Relaxed structures from a DFT study of the aqueous cleavage of the Ge-Si bond of Ge(SiH3)F2-SiH3 (a cluster model of SiGe) by F⁻; 3 further explicit waters

They can include metastable forms and fragments. Learned potentials proposed many of the starting structures.

The reactants' complex (3 F, 1 Ge, 12 H, 3 O and 2 Si atoms, charge -1, singlet), relaxed in B3LYP-D4 in a continuum of water:
21
pbc="F F F"
F 0.031 -2.655 2.215
Ge -0.361 -1.088 1.337
F 1.232 -0.325 1.754
Si -2.031 -0.109 2.756
Si -0.316 -1.77 -0.963
F 1.104 2.089 -1.326
O 3.044 0.819 -0.103
O 0.75 1.122 -3.709
O -0.685 1.189 0.238
H -2.487 -1.12 3.741
H -1.413 1.045 3.451
H -3.166 0.334 1.914
H -1.556 -1.29 -1.614
H -0.243 -3.25 -1.027
H 0.879 -1.167 -1.596
H 2.531 0.357 0.584
H 2.349 1.324 -0.601
H 0.953 0.178 -3.639
H 0.892 1.479 -2.787
H 0.019 1.547 -0.393
H -1.526 1.291 -0.232

The products' complex (3 F, 1 Ge, 12 H, 3 O and 2 Si atoms, charge -1, singlet), relaxed in B3LYP-D4 in a continuum of water:
21
pbc="F F F"
F -2.631 -1.608 1.678
Ge -1.328 -0.867 0.685
F -0.072 -1.907 1.64
Si -0.797 -1.733 -1.478
Si 2.848 -0.692 0.646
F -2.678 0.252 -0.095
O 0.485 2.491 -0.161
O -1.861 2.299 -1.721
O -0.687 0.624 1.5
H -2.048 -2.283 -2.056
H -0.31 -0.607 -2.308
H 0.233 -2.792 -1.382
H 1.858 -0.496 -0.438
H 4.143 -0.099 0.222
H 3.04 -2.139 0.901
H 2.388 -0.012 1.88
H 0.094 1.84 0.47
H -2.231 1.565 -1.186
H -1.009 2.484 -1.269
H 0.555 3.315 0.344
H 0.007 0.365 2.128

An intermediate (3 F, 1 Ge, 12 H, 3 O and 2 Si atoms, charge -1, singlet), relaxed in B3LYP-D4 in a continuum of water:
21
pbc="F F F"
F -0.303 2.249 -0.756
Ge 1.101 0.909 -0.297
F 2.35 2.178 -0.647
Si 0.68 -0.317 -2.318
Si 0.414 1.075 1.995
F 2.553 -0.335 0.176
O -1.491 -1.549 0.659
O -2.45 0.65 -0.752
O 1.128 -2.63 0.753
H -0.12 -1.533 -2.038
H -0.048 0.534 -3.292
H 1.988 -0.718 -2.896
H -1.048 1.289 2.102
H 1.113 2.264 2.554
H 0.806 -0.122 2.776
H -1.828 -0.764 0.164
H -1.851 -1.453 1.553
H -1.756 1.351 -0.747
H -3.203 1.033 -0.278
H 1.731 -1.877 0.584
H 0.232 -2.232 0.705

An intermediate (3 F, 1 Ge, 12 H, 3 O and 2 Si atoms, charge -1, singlet), relaxed in B3LYP-D4 in a continuum of water:
21
pbc="F F F"
F 0.189 0.202 -1.831
Ge -0.289 -1.158 -0.774
F -0.428 -2.236 -2.277
Si 1.213 -2.601 0.415
Si 2.611 0.835 1.654
F -2.085 -1.17 -0.656
O -3.427 1.096 -1.583
O -1.735 2.42 0.123
O -0.393 0.2 0.738
H 0.92 -3.989 -0.014
H 2.576 -2.197 0.006
H 0.999 -2.426 1.866
H 3.707 0.834 0.596
H 2.945 2.176 2.298
H 3.303 -0.063 2.671
H -3.249 1.227 -2.527
H -3.035 0.226 -1.372
H -2.36 2.062 -0.555
H -1.171 3.047 -0.354
H -0.866 1.059 0.515
H 0.577 0.456 1.064

An intermediate (3 F, 1 Ge, 12 H, 3 O and 2 Si atoms, charge -1, singlet), relaxed in B3LYP-D4 in a continuum of water:
21
pbc="F F F"
F -2.696 0.929 -0.547
Ge -0.919 0.379 -0.565
F -0.62 1.164 1.215
Si -0.953 -1.136 -2.481
Si 0.051 2.492 -1.307
F -1.329 -1.115 0.509
O 0.067 -0.212 3.348
O 1.474 -2.027 1.881
O 1.304 -0.416 -0.286
H -0.35 -2.464 -2.179
H -0.188 -0.558 -3.626
H -2.339 -1.387 -2.977
H -0.684 3.664 -0.754
H 1.477 2.619 -0.89
H 0.022 2.614 -2.795
H -0.253 0.299 2.56
H -0.732 -0.584 3.751
H 2.377 -2.09 2.228
H 0.992 -1.43 2.51
H 1.378 -1.043 0.486
H 1.923 0.302 -0.08
